Relaxed structures from a DFT study of an adlayer of CHC on Al/Co-terminated CoAl(110)

They can include metastable forms and reference structures, such as a clean host or a free molecule. Learned potentials proposed many of the starting structures, and made any amorphous part.

A slab (Al32C2Co32H), relaxed in rev-vdW-DF2 with the first 32 atoms held:
67
Lattice="9.8332 0 0 -3.2777 9.2708 0 0 0 25" pbc="T T F"
Al 0 0 6
Co 2.458 0 6
Al 4.917 0 6
Co 7.375 0 6
Co -0.819 2.318 6
Al 1.639 2.318 6
Co 4.097 2.318 6
Al 6.555 2.318 6
Al -1.639 4.635 6
Co 0.819 4.635 6
Al 3.278 4.635 6
Co 5.736 4.635 6
Co -2.458 6.953 6
Al 0 6.953 6
Co 2.458 6.953 6
Al 4.917 6.953 6
Co 0.819 1.159 8.007
Al 3.278 1.159 8.007
Co 5.736 1.159 8.007
Al 8.194 1.159 8.007
Al 0 3.477 8.007
Co 2.458 3.477 8.007
Al 4.917 3.477 8.007
Co 7.375 3.477 8.007
Co -0.819 5.794 8.007
Al 1.639 5.794 8.007
Co 4.097 5.794 8.007
Al 6.555 5.794 8.007
Al -1.639 8.112 8.007
Co 0.819 8.112 8.007
Al 3.278 8.112 8.007
Co 5.736 8.112 8.007
Co 7.382 0 9.999
Co -0.803 2.318 10.014
Al 1.645 2.32 10.018
Co 4.089 2.325 10.015
Al 6.558 2.315 10.004
Co 0.819 4.618 10.02
Al 3.282 4.637 10.024
Co 5.732 4.638 9.995
Al 8.187 4.642 10.009
Al 0.003 6.95 10.002
Co 2.465 6.947 9.995
Al 4.919 6.954 10.019
Co 7.372 6.958 9.995
Co -0.83 9.268 10.009
Al 1.645 9.265 10.017
Al 6.554 9.268 10.018
Co 5.772 1.157 11.936
Co 7.365 3.46 11.918
Co -0.806 5.813 11.921
Co 4.115 5.795 11.946
Co 0.838 8.065 11.934
Co 5.75 8.107 11.943
Co 0.91 1.166 12.015
Co 2.538 3.433 12.027
Al 3.359 1.081 12.121
Al 8.225 1.167 12.129
Al 4.951 3.466 12.135
Al 1.645 5.762 12.109
Al 6.577 5.785 12.13
Al -1.617 8.095 12.146
Al 3.287 8.11 12.135
Al -0.089 3.529 12.161
C 1.316 2.329 13.318
C 1.548 3.547 13.774
H 1.537 4.099 14.71

A slab (Al32C2Co32H), relaxed in rev-vdW-DF2 with the first 32 atoms held:
67
Lattice="9.8332 0 0 -3.2777 9.2708 0 0 0 25" pbc="T T F"
Al 0 0 6
Co 2.458 0 6
Al 4.917 0 6
Co 7.375 0 6
Co -0.819 2.318 6
Al 1.639 2.318 6
Co 4.097 2.318 6
Al 6.555 2.318 6
Al -1.639 4.635 6
Co 0.819 4.635 6
Al 3.278 4.635 6
Co 5.736 4.635 6
Co -2.458 6.953 6
Al 0 6.953 6
Co 2.458 6.953 6
Al 4.917 6.953 6
Co 0.819 1.159 8.007
Al 3.278 1.159 8.007
Co 5.736 1.159 8.007
Al 8.194 1.159 8.007
Al 0 3.477 8.007
Co 2.458 3.477 8.007
Al 4.917 3.477 8.007
Co 7.375 3.477 8.007
Co -0.819 5.794 8.007
Al 1.639 5.794 8.007
Co 4.097 5.794 8.007
Al 6.555 5.794 8.007
Al -1.639 8.112 8.007
Co 0.819 8.112 8.007
Al 3.278 8.112 8.007
Co 5.736 8.112 8.007
Al 0 0 10.014
Co 2.45 0.012 9.994
Al 4.913 -0.001 9.982
Co -0.803 2.314 9.993
Al 1.65 2.328 10.037
Co 4.103 2.333 10.04
Al 6.574 2.304 10.019
Al -1.64 4.639 9.982
Co 0.82 4.638 10.006
Al 3.276 4.637 10.01
Co 5.723 4.625 10.039
Al 4.911 6.94 10.038
Al -0.017 6.965 10.012
Co 2.456 6.952 10.006
Co 7.361 6.958 9.994
Co 4.107 9.256 9.992
Co 5.741 1.062 11.91
Co 0.817 1.152 11.949
Co 7.468 3.503 11.91
Co -0.869 5.773 11.916
Co 5.742 8.117 11.949
Co 0.823 8.167 11.916
Co 2.492 3.588 12.032
Co 4.003 5.725 12.031
Al 3.277 1.185 12.128
Al 8.185 1.165 12.125
Al 0.036 3.486 12.143
Al 6.531 5.786 12.127
Al 1.518 5.881 12.094
Al -1.626 8.104 12.13
Al 3.282 8.075 12.143
Al 5.135 3.322 12.227
C 3.877 4.211 13.339
C 2.795 4.977 13.551
H 2.338 5.299 14.494

A slab (Al32C2Co32H), relaxed in rev-vdW-DF2 with the first 32 atoms held:
67
Lattice="9.8332 0 0 -3.2777 9.2708 0 0 0 25" pbc="T T F"
Al 0 0 6
Co 2.458 0 6
Al 4.917 0 6
Co 7.375 0 6
Co -0.819 2.318 6
Al 1.639 2.318 6
Co 4.097 2.318 6
Al 6.555 2.318 6
Al -1.639 4.635 6
Co 0.819 4.635 6
Al 3.278 4.635 6
Co 5.736 4.635 6
Co -2.458 6.953 6
Al 0 6.953 6
Co 2.458 6.953 6
Al 4.917 6.953 6
Co 0.819 1.159 8.007
Al 3.278 1.159 8.007
Co 5.736 1.159 8.007
Al 8.194 1.159 8.007
Al 0 3.477 8.007
Co 2.458 3.477 8.007
Al 4.917 3.477 8.007
Co 7.375 3.477 8.007
Co -0.819 5.794 8.007
Al 1.639 5.794 8.007
Co 4.097 5.794 8.007
Al 6.555 5.794 8.007
Al -1.639 8.112 8.007
Co 0.819 8.112 8.007
Al 3.278 8.112 8.007
Co 5.736 8.112 8.007
Al 0.005 0.002 10.024
Co 2.455 0.002 9.995
Al 4.909 0.007 10.009
Co -0.812 2.312 9.995
Al 1.642 2.318 10.019
Co 4.095 2.322 9.995
Al 6.559 2.314 10.002
Al -1.632 4.629 10.017
Co 0.827 4.635 9.999
Al 3.276 4.632 10.017
Co 5.726 4.633 10.009
Al 0.003 6.951 10.004
Co 2.475 6.953 10.015
Al 4.923 6.955 10.018
Co 7.367 6.96 10.014
Co 4.098 9.253 10.02
Co 0.838 1.159 11.946
Co 5.75 1.177 11.921
Co 7.394 3.43 11.934
Co 2.473 3.472 11.943
Co -0.784 5.792 11.936
Co 0.81 8.095 11.919
Co 4.188 5.801 12.014
Co 5.815 8.069 12.027
Al 3.3 1.149 12.13
Al 8.201 1.127 12.109
Al 0.01 3.474 12.135
Al 4.939 3.46 12.146
Al 6.637 5.717 12.121
Al 1.67 5.803 12.13
Al -1.604 8.102 12.135
Al 3.19 8.164 12.162
C 4.596 6.962 13.318
C 4.829 8.18 13.776
H 4.822 8.73 14.713

A slab (Al32C2Co32H), relaxed in rev-vdW-DF2 with the first 32 atoms held:
67
Lattice="9.8332 0 0 -3.2777 9.2708 0 0 0 25" pbc="T T F"
Al 0 0 6
Co 2.458 0 6
Al 4.917 0 6
Co 7.375 0 6
Co -0.819 2.318 6
Al 1.639 2.318 6
Co 4.097 2.318 6
Al 6.555 2.318 6
Al -1.639 4.635 6
Co 0.819 4.635 6
Al 3.278 4.635 6
Co 5.736 4.635 6
Co -2.458 6.953 6
Al 0 6.953 6
Co 2.458 6.953 6
Al 4.917 6.953 6
Co 0.819 1.159 8.007
Al 3.278 1.159 8.007
Co 5.736 1.159 8.007
Al 8.194 1.159 8.007
Al 0 3.477 8.007
Co 2.458 3.477 8.007
Al 4.917 3.477 8.007
Co 7.375 3.477 8.007
Co -0.819 5.794 8.007
Al 1.639 5.794 8.007
Co 4.097 5.794 8.007
Al 6.555 5.794 8.007
Al -1.639 8.112 8.007
Co 0.819 8.112 8.007
Al 3.278 8.112 8.007
Co 5.736 8.112 8.007
Co 2.421 0.027 10.023
Co -0.802 2.306 10.018
Al 1.648 2.334 10.018
Co 4.097 2.321 10.001
Al 6.556 2.318 10.035
Al -1.639 4.634 10.035
Al 3.289 4.644 10.007
Co 5.758 4.62 10.017
Co 0.824 4.651 9.989
Al 4.912 6.94 10.007
Al -0.002 6.97 10.004
Co 2.457 6.954 9.996
Co 7.371 6.952 10.001
Al 1.622 9.267 10.004
Co 4.084 9.262 9.989
Al 6.543 9.256 10.018
Co 5.671 1.126 11.928
Co 2.496 3.522 11.926
Co 4.105 5.789 11.942
Co -0.81 5.867 11.928
Co 0.797 8.128 11.934
Co 5.706 8.06 11.926
Co 0.767 1.196 12.019
Co 7.387 3.467 12.031
Al 8.071 1.06 12.055
Al 3.256 1.166 12.133
Al 4.925 3.474 12.145
Al 0.052 3.626 12.055
Al 6.561 5.787 12.145
Al -1.653 8.13 12.133
Al 1.654 5.836 12.159
Al 3.243 8.083 12.159
C -0.251 1.916 13.26
C 8.482 2.693 13.517
H 8.131 2.941 14.528

A slab (Al32C4Co32H2), relaxed in rev-vdW-DF2 with the first 32 atoms held:
70
Lattice="9.8332 0 0 -3.2777 9.2708 0 0 0 25" pbc="T T F"
Al 0 0 6
Co 2.458 0 6
Al 4.917 0 6
Co 7.375 0 6
Co -0.819 2.318 6
Al 1.639 2.318 6
Co 4.097 2.318 6
Al 6.555 2.318 6
Al -1.639 4.635 6
Co 0.819 4.635 6
Al 3.278 4.635 6
Co 5.736 4.635 6
Co -2.458 6.953 6
Al 0 6.953 6
Co 2.458 6.953 6
Al 4.917 6.953 6
Co 0.819 1.159 8.007
Al 3.278 1.159 8.007
Co 5.736 1.159 8.007
Al 8.194 1.159 8.007
Al 0 3.477 8.007
Co 2.458 3.477 8.007
Al 4.917 3.477 8.007
Co 7.375 3.477 8.007
Co -0.819 5.794 8.007
Al 1.639 5.794 8.007
Co 4.097 5.794 8.007
Al 6.555 5.794 8.007
Al -1.639 8.112 8.007
Co 0.819 8.112 8.007
Al 3.278 8.112 8.007
Co 5.736 8.112 8.007
Co 7.369 0.004 9.995
Al 9.814 -0.001 10.003
Co -0.808 2.322 10.012
Al 1.642 2.325 10
Co 4.093 2.316 10.012
Al 6.558 2.316 10.001
Al -1.632 4.645 10.026
Al 3.303 4.627 10.023
Co 5.752 4.632 9.989
Co -2.454 6.949 10.002
Al 0.002 6.949 9.998
Co 2.451 6.941 10.036
Al 4.92 6.955 9.983
Co -0.833 9.268 10.006
Al 1.641 9.256 10.028
Co 0.824 4.636 10.061
Co 5.77 1.166 11.943
Co 7.366 3.45 11.929
Co 4.212 5.825 11.916
Co 5.704 8.08 11.916
Co 0.893 1.177 11.978
Co 2.552 3.375 12.019
Co -0.759 5.898 12.021
Co 0.748 8.021 12.013
Al 3.348 1.067 12.095
Al 8.225 1.152 12.123
Al -0.083 3.523 12.137
Al 4.954 3.481 12.128
Al 6.613 5.787 12.135
Al 3.27 8.108 12.123
Al -1.732 8.157 12.077
Al 1.865 5.65 12.171
C 1.299 2.298 13.312
C 0.627 6.499 13.339
C -0.436 7.295 13.541
C 1.562 3.504 13.769
H -0.888 7.635 14.48
H 1.546 4.089 14.684

A slab (Al32C4Co32H2), relaxed in rev-vdW-DF2 with the first 32 atoms held:
70
Lattice="9.8332 0 0 -3.2777 9.2708 0 0 0 25" pbc="T T F"
Al 0 0 6
Co 2.458 0 6
Al 4.917 0 6
Co 7.375 0 6
Co -0.819 2.318 6
Al 1.639 2.318 6
Co 4.097 2.318 6
Al 6.555 2.318 6
Al -1.639 4.635 6
Co 0.819 4.635 6
Al 3.278 4.635 6
Co 5.736 4.635 6
Co -2.458 6.953 6
Al 0 6.953 6
Co 2.458 6.953 6
Al 4.917 6.953 6
Co 0.819 1.159 8.007
Al 3.278 1.159 8.007
Co 5.736 1.159 8.007
Al 8.194 1.159 8.007
Al 0 3.477 8.007
Co 2.458 3.477 8.007
Al 4.917 3.477 8.007
Co 7.375 3.477 8.007
Co -0.819 5.794 8.007
Al 1.639 5.794 8.007
Co 4.097 5.794 8.007
Al 6.555 5.794 8.007
Al -1.639 8.112 8.007
Co 0.819 8.112 8.007
Al 3.278 8.112 8.007
Co 5.736 8.112 8.007
Co 2.472 0.014 10.036
Co 7.389 0.014 10.036
Al 1.638 2.324 9.989
Co 4.087 2.309 10.042
Al 6.555 2.324 9.989
Co 9.003 2.309 10.042
Co 0.813 4.636 10.004
Al 3.262 4.637 10.021
Co 5.729 4.636 10.004
Al 8.179 4.636 10.021
Co -2.457 6.949 9.988
Co 2.46 6.949 9.988
Al -0.003 6.952 9.979
Al 4.914 6.953 9.98
Al -3.255 9.262 10.03
Al 1.663 9.262 10.03
Co -0.806 5.844 11.921
Co 4.111 5.844 11.922
Co 0.82 8.007 11.918
Co 5.737 8.007 11.918
Co 0.931 1.259 11.996
Co 5.848 1.26 11.996
Co 2.361 3.416 12.011
Co 7.277 3.417 12.012
Al -0.109 3.551 12.062
Al 4.807 3.551 12.061
Al 1.657 5.76 12.137
Al 6.574 5.76 12.137
Al -1.646 8.124 12.117
Al 3.27 8.124 12.117
Al 3.494 1.006 12.206
Al 8.411 1.006 12.205
C 2.287 1.942 13.34
C 7.204 1.942 13.341
C 1.135 2.613 13.522
C 6.052 2.613 13.522
H 0.644 2.912 14.456
H 5.561 2.91 14.456

A slab (Al32C4Co32H2), relaxed in rev-vdW-DF2 with the first 32 atoms held:
70
Lattice="9.8332 0 0 -3.2777 9.2708 0 0 0 25" pbc="T T F"
Al 0 0 6
Co 2.458 0 6
Al 4.917 0 6
Co 7.375 0 6
Co -0.819 2.318 6
Al 1.639 2.318 6
Co 4.097 2.318 6
Al 6.555 2.318 6
Al -1.639 4.635 6
Co 0.819 4.635 6
Al 3.278 4.635 6
Co 5.736 4.635 6
Co -2.458 6.953 6
Al 0 6.953 6
Co 2.458 6.953 6
Al 4.917 6.953 6
Co 0.819 1.159 8.007
Al 3.278 1.159 8.007
Co 5.736 1.159 8.007
Al 8.194 1.159 8.007
Al 0 3.477 8.007
Co 2.458 3.477 8.007
Al 4.917 3.477 8.007
Co 7.375 3.477 8.007
Co -0.819 5.794 8.007
Al 1.639 5.794 8.007
Co 4.097 5.794 8.007
Al 6.555 5.794 8.007
Al -1.639 8.112 8.007
Co 0.819 8.112 8.007
Al 3.278 8.112 8.007
Co 5.736 8.112 8.007
Co 2.458 0 9.986
Al 4.905 0.017 10.028
Al 1.639 2.322 9.979
Co 4.092 2.329 10.003
Al 6.556 2.318 9.99
Co 9.005 2.303 10.035
Al -1.627 4.616 10.024
Co 0.819 4.636 9.99
Co 5.736 4.636 10.01
Al 3.266 4.655 10.024
Co -2.454 6.942 10.003
Al 0 6.949 9.979
Co 2.467 6.968 10.035
Al 4.916 6.953 9.99
Al -3.266 9.254 10.028
Co 7.375 0 10.077
Co 0.915 1.198 11.915
Co 2.406 3.448 11.925
Co -0.767 5.823 11.925
Co 0.724 8.073 11.915
Co 5.74 1.32 11.999
Co 7.297 3.383 12.007
Co 4.175 5.888 12.007
Co 5.732 7.951 11.999
Al 3.308 1.154 12.132
Al -0.027 3.481 12.12
Al 4.803 3.569 12.08
Al 6.669 5.702 12.08
Al 1.666 5.79 12.12
Al -1.669 8.117 12.132
Al 8.409 1.007 12.185
Al 3.063 8.264 12.184
C 7.133 1.84 13.32
C 4.338 7.431 13.32
C 6.115 2.692 13.533
C 5.357 6.579 13.533
H 5.673 3.027 14.479
H 5.799 6.245 14.479

A slab (Al32C4Co32H2), relaxed in rev-vdW-DF2 with the first 32 atoms held:
70
Lattice="9.8332 0 0 -3.2777 9.2708 0 0 0 25" pbc="T T F"
Al 0 0 6
Co 2.458 0 6
Al 4.917 0 6
Co 7.375 0 6
Co -0.819 2.318 6
Al 1.639 2.318 6
Co 4.097 2.318 6
Al 6.555 2.318 6
Al -1.639 4.635 6
Co 0.819 4.635 6
Al 3.278 4.635 6
Co 5.736 4.635 6
Co -2.458 6.953 6
Al 0 6.953 6
Co 2.458 6.953 6
Al 4.917 6.953 6
Co 0.819 1.159 8.007
Al 3.278 1.159 8.007
Co 5.736 1.159 8.007
Al 8.194 1.159 8.007
Al 0 3.477 8.007
Co 2.458 3.477 8.007
Al 4.917 3.477 8.007
Co 7.375 3.477 8.007
Co -0.819 5.794 8.007
Al 1.639 5.794 8.007
Co 4.097 5.794 8.007
Al 6.555 5.794 8.007
Al -1.639 8.112 8.007
Co 0.819 8.112 8.007
Al 3.278 8.112 8.007
Co 5.736 8.112 8.007
Al 0.001 0.006 10.019
Al 4.913 0.013 10.016
Co -0.814 2.319 9.994
Al 1.638 2.316 10.003
Co 4.096 2.319 9.99
Al 6.557 2.32 9.999
Co 0.814 4.649 10.015
Al 3.279 4.625 10.006
Co 5.722 4.636 10.007
Al 8.193 4.625 10.016
Co 2.46 6.948 10.034
Co 7.369 6.948 10.021
Al 0.006 6.955 10.011
Al 4.916 6.959 10.003
Co -0.805 9.263 10.012
Co 4.093 9.261 10.016
Co 0.826 1.186 11.939
Co 5.744 1.213 11.924
Co 2.453 3.446 11.921
Co 7.375 3.441 11.935
Co 4.177 5.823 11.998
Co -0.825 5.874 12.015
Co 5.774 8.074 12.012
Co 0.765 8.153 12.022
Al 8.199 1.143 12.107
Al 3.281 1.179 12.131
Al 0 3.494 12.13
Al 4.913 3.479 12.139
Al 1.734 5.716 12.123
Al 6.6 5.729 12.112
Al -1.689 8.156 12.101
Al 3.176 8.191 12.107
C 0.156 6.614 13.322
C 4.541 6.991 13.301
C 4.713 8.227 13.743
C 1.221 7.255 13.76
H 1.779 7.411 14.68
H 4.728 8.775 14.682

A slab (Al32C6Co32H3), relaxed in rev-vdW-DF2 with the first 32 atoms held:
73
Lattice="9.8332 0 0 -3.2777 9.2708 0 0 0 25" pbc="T T F"
Al 0 0 6
Co 2.458 0 6
Al 4.917 0 6
Co 7.375 0 6
Co -0.819 2.318 6
Al 1.639 2.318 6
Co 4.097 2.318 6
Al 6.555 2.318 6
Al -1.639 4.635 6
Co 0.819 4.635 6
Al 3.278 4.635 6
Co 5.736 4.635 6
Co -2.458 6.953 6
Al 0 6.953 6
Co 2.458 6.953 6
Al 4.917 6.953 6
Co 0.819 1.159 8.007
Al 3.278 1.159 8.007
Co 5.736 1.159 8.007
Al 8.194 1.159 8.007
Al 0 3.477 8.007
Co 2.458 3.477 8.007
Al 4.917 3.477 8.007
Co 7.375 3.477 8.007
Co -0.819 5.794 8.007
Al 1.639 5.794 8.007
Co 4.097 5.794 8.007
Al 6.555 5.794 8.007
Al -1.639 8.112 8.007
Co 0.819 8.112 8.007
Al 3.278 8.112 8.007
Co 5.736 8.112 8.007
Al 9.824 0.006 9.996
Co -0.804 2.317 10.012
Al 1.646 2.324 9.998
Co 4.093 2.314 10.007
Al 6.561 2.314 9.992
Al -1.627 4.638 10.017
Al 3.301 4.619 10.024
Co 5.738 4.641 10.007
Al 0.008 6.947 9.988
Al 4.913 6.944 9.998
Co -2.457 6.959 10.002
Co -0.825 9.268 10.002
Al 1.641 9.259 10.017
Co 4.103 9.257 10.012
Co 0.829 4.633 10.06
Co 2.463 6.945 10.06
Co 5.784 1.172 11.924
Co 7.378 3.427 11.924
Co 0.91 1.171 11.969
Co 2.568 3.356 12.015
Co 4.247 5.731 12.015
Co -0.737 5.883 12.004
Co 0.763 8.005 12.004
Co 5.755 8.023 11.969
Al 3.364 1.055 12.093
Al 8.231 1.133 12.119
Al 4.974 3.436 12.135
Al -0.074 3.51 12.135
Al 6.682 5.747 12.093
Al -1.695 8.152 12.064
Al 3.221 8.17 12.135
Al 1.871 5.63 12.157
C 1.301 2.286 13.313
C 0.647 6.496 13.328
C 4.834 7.282 13.314
C -0.44 7.264 13.525
C 1.548 3.503 13.753
C 3.769 6.644 13.753
H -0.902 7.591 14.465
H 1.519 4.09 14.667
H 3.205 6.476 14.667

A slab (Al32C6Co32H3), relaxed in rev-vdW-DF2 with the first 32 atoms held:
73
Lattice="9.8332 0 0 -3.2777 9.2708 0 0 0 25" pbc="T T F"
Al 0 0 6
Co 2.458 0 6
Al 4.917 0 6
Co 7.375 0 6
Co -0.819 2.318 6
Al 1.639 2.318 6
Co 4.097 2.318 6
Al 6.555 2.318 6
Al -1.639 4.635 6
Co 0.819 4.635 6
Al 3.278 4.635 6
Co 5.736 4.635 6
Co -2.458 6.953 6
Al 0 6.953 6
Co 2.458 6.953 6
Al 4.917 6.953 6
Co 0.819 1.159 8.007
Al 3.278 1.159 8.007
Co 5.736 1.159 8.007
Al 8.194 1.159 8.007
Al 0 3.477 8.007
Co 2.458 3.477 8.007
Al 4.917 3.477 8.007
Co 7.375 3.477 8.007
Co -0.819 5.794 8.007
Al 1.639 5.794 8.007
Co 4.097 5.794 8.007
Al 6.555 5.794 8.007
Al -1.639 8.112 8.007
Co 0.819 8.112 8.007
Al 3.278 8.112 8.007
Co 5.736 8.112 8.007
Al 4.913 6.957 9.949
Co 2.473 0.011 10.039
Co 7.38 0.019 10.028
Al 1.634 2.32 9.972
Co 4.092 2.301 10.04
Al 6.556 2.322 9.986
Co 9.001 2.311 10.039
Co 0.822 4.649 10.039
Al 3.284 4.628 10.015
Co 5.746 4.631 9.996
Al 8.189 4.639 10.035
Co -2.451 6.945 9.996
Co 2.442 6.942 10.029
Al -0.005 6.951 9.985
Al -3.27 9.267 10.014
Al 1.663 9.255 10.045
Co 4.202 5.865 11.891
Co 5.705 7.99 11.891
Co 0.92 1.258 11.978
Co 5.864 1.265 11.998
Co 2.399 3.348 11.977
Co 7.283 3.403 12.006
Al -0.099 3.547 12.038
Co -0.781 5.905 12.006
Co 0.762 7.956 11.998
Al 4.829 3.552 12.06
Al 6.602 5.761 12.138
Al 3.266 8.12 12.101
Al -1.738 8.17 12.059
Al 3.501 1.001 12.185
Al 8.408 0.997 12.209
Al 1.865 5.647 12.212
C 2.26 1.878 13.33
C 7.215 1.94 13.356
C 0.576 6.457 13.355
C 6.067 2.618 13.533
C 1.167 2.651 13.491
C -0.446 7.314 13.532
H 0.694 2.986 14.424
H 5.579 2.924 14.467
H -0.897 7.674 14.466

A slab (Al32C6Co32H3), relaxed in rev-vdW-DF2 with the first 32 atoms held:
73
Lattice="9.8332 0 0 -3.2777 9.2708 0 0 0 25" pbc="T T F"
Al 0 0 6
Co 2.458 0 6
Al 4.917 0 6
Co 7.375 0 6
Co -0.819 2.318 6
Al 1.639 2.318 6
Co 4.097 2.318 6
Al 6.555 2.318 6
Al -1.639 4.635 6
Co 0.819 4.635 6
Al 3.278 4.635 6
Co 5.736 4.635 6
Co -2.458 6.953 6
Al 0 6.953 6
Co 2.458 6.953 6
Al 4.917 6.953 6
Co 0.819 1.159 8.007
Al 3.278 1.159 8.007
Co 5.736 1.159 8.007
Al 8.194 1.159 8.007
Al 0 3.477 8.007
Co 2.458 3.477 8.007
Al 4.917 3.477 8.007
Co 7.375 3.477 8.007
Co -0.819 5.794 8.007
Al 1.639 5.794 8.007
Co 4.097 5.794 8.007
Al 6.555 5.794 8.007
Al -1.639 8.112 8.007
Co 0.819 8.112 8.007
Al 3.278 8.112 8.007
Co 5.736 8.112 8.007
Al 6.559 2.323 9.948
Co 2.454 0.014 10.038
Al 9.82 0.007 10.039
Co -0.815 2.315 9.997
Al 1.632 2.316 9.985
Co 4.079 2.311 10.027
Al -1.632 4.637 10.009
Co 0.831 4.646 10.038
Al 3.296 4.622 10.045
Co 5.738 4.639 9.996
Al -0.004 6.949 9.971
Co -2.461 6.958 10.007
Al 4.917 6.953 9.987
Al 1.64 9.269 10.021
Co 4.101 9.253 10.027
Co 2.463 6.946 10.074
Co 5.828 1.283 11.885
Co 7.333 3.405 11.898
Co 0.844 1.282 12.008
Co 2.386 3.325 11.996
Co -0.769 5.897 11.988
Co 4.265 5.857 12.001
Co 0.706 7.986 11.966
Co 5.678 7.995 12.005
Al 8.232 1.136 12.12
Al -0.107 3.549 12.062
Al 4.895 3.497 12.115
Al 6.679 5.713 12.083
Al -1.751 8.188 12.053
Al 3.493 1.023 12.204
Al 1.861 5.641 12.168
Al 3.087 8.268 12.179
C 0.614 6.503 13.314
C 4.278 7.342 13.336
C 2.209 1.826 13.358
C 1.189 2.684 13.535
C 5.418 6.664 13.547
C -0.472 7.28 13.502
H -0.921 7.621 14.444
H 0.735 3.044 14.466
H 5.882 6.353 14.491

A slab (Al32C6Co32H3), relaxed in rev-vdW-DF2 with the first 32 atoms held:
73
Lattice="9.8332 0 0 -3.2777 9.2708 0 0 0 25" pbc="T T F"
Al 0 0 6
Co 2.458 0 6
Al 4.917 0 6
Co 7.375 0 6
Co -0.819 2.318 6
Al 1.639 2.318 6
Co 4.097 2.318 6
Al 6.555 2.318 6
Al -1.639 4.635 6
Co 0.819 4.635 6
Al 3.278 4.635 6
Co 5.736 4.635 6
Co -2.458 6.953 6
Al 0 6.953 6
Co 2.458 6.953 6
Al 4.917 6.953 6
Co 0.819 1.159 8.007
Al 3.278 1.159 8.007
Co 5.736 1.159 8.007
Al 8.194 1.159 8.007
Al 0 3.477 8.007
Co 2.458 3.477 8.007
Al 4.917 3.477 8.007
Co 7.375 3.477 8.007
Co -0.819 5.794 8.007
Al 1.639 5.794 8.007
Co 4.097 5.794 8.007
Al 6.555 5.794 8.007
Al -1.639 8.112 8.007
Co 0.819 8.112 8.007
Al 3.278 8.112 8.007
Co 5.736 8.112 8.007
Co 2.444 0.009 10.005
Al 4.909 0.011 10.018
Al 1.632 2.312 10.001
Co 4.09 2.34 10.004
Al 6.563 2.317 9.981
Al -1.629 4.618 10.014
Co 0.831 4.617 10.007
Co 5.742 4.635 10.006
Al 3.276 4.663 10.019
Al 0.003 6.948 9.971
Co 7.378 6.94 9.996
Co 2.471 6.964 10.035
Al 4.919 6.95 9.985
Al -3.268 9.246 10.03
Co -0.815 2.307 10.058
Co 4.1 9.266 10.072
Co -0.758 5.827 11.905
Co 0.737 8.061 11.91
Co 0.943 1.1 12.025
Co 5.764 1.304 11.983
Co 2.454 3.4 11.985
Co 7.311 3.367 12
Co 4.192 5.885 11.998
Co 5.74 7.932 11.99
Al 8.405 0.993 12.144
Al 3.372 1.125 12.09
Al -0.068 3.542 12.136
Al 4.842 3.562 12.066
Al 6.682 5.691 12.079
Al 1.667 5.778 12.109
Al -1.649 8.067 12.131
Al 3.075 8.247 12.185
C 7.164 1.83 13.314
C 1.54 2.638 13.323
C 4.348 7.42 13.328
C 6.116 2.651 13.52
C 5.371 6.574 13.537
C 0.477 1.998 13.764
H 5.658 2.97 14.464
H 5.822 6.241 14.48
H -0.093 1.817 14.671

A slab (Al32C8Co32H4), relaxed in rev-vdW-DF2 with the first 32 atoms held:
76
Lattice="9.8332 0 0 -3.2777 9.2708 0 0 0 25" pbc="T T F"
Al 0 0 6
Co 2.458 0 6
Al 4.917 0 6
Co 7.375 0 6
Co -0.819 2.318 6
Al 1.639 2.318 6
Co 4.097 2.318 6
Al 6.555 2.318 6
Al -1.639 4.635 6
Co 0.819 4.635 6
Al 3.278 4.635 6
Co 5.736 4.635 6
Co -2.458 6.953 6
Al 0 6.953 6
Co 2.458 6.953 6
Al 4.917 6.953 6
Co 0.819 1.159 8.007
Al 3.278 1.159 8.007
Co 5.736 1.159 8.007
Al 8.194 1.159 8.007
Al 0 3.477 8.007
Co 2.458 3.477 8.007
Al 4.917 3.477 8.007
Co 7.375 3.477 8.007
Co -0.819 5.794 8.007
Al 1.639 5.794 8.007
Co 4.097 5.794 8.007
Al 6.555 5.794 8.007
Al -1.639 8.112 8.007
Co 0.819 8.112 8.007
Al 3.278 8.112 8.007
Co 5.736 8.112 8.007
Co 2.463 0.011 10.032
Al 1.635 2.32 9.97
Co 4.088 2.309 10.032
Al 6.56 2.325 9.97
Co 9.006 2.307 10.033
Al -1.631 4.63 10.016
Co 0.827 4.647 10.033
Al 3.285 4.632 10.024
Co 5.742 4.636 10.002
Co -2.457 6.947 10.002
Al -0.005 6.947 9.97
Al 4.915 6.954 9.972
Al -3.272 9.265 10.024
Al 1.643 9.268 10.027
Co 7.379 0.002 10.066
Co 2.458 6.948 10.067
Co 0.924 1.269 11.978
Co 5.83 1.317 11.969
Co 2.389 3.341 11.978
Co 7.304 3.39 11.989
Al -0.093 3.542 12.036
Al 4.828 3.55 12.048
Co -0.762 5.89 11.989
Co 4.242 5.875 11.979
Co 5.709 7.949 11.979
Co 0.701 7.97 11.969
Al -1.737 8.171 12.048
Al 6.674 5.71 12.072
Al 3.082 8.251 12.138
Al 3.482 1.015 12.175
Al 8.406 1.009 12.164
Al 1.851 5.645 12.164
C 2.259 1.879 13.348
C 7.191 1.895 13.326
C 0.61 6.494 13.326
C 4.302 7.388 13.308
C 1.166 2.652 13.506
C 6.098 2.661 13.515
C 5.386 6.622 13.528
C -0.476 7.269 13.515
H 0.691 2.988 14.437
H 5.63 2.971 14.458
H 5.831 6.308 14.481
H -0.925 7.608 14.458
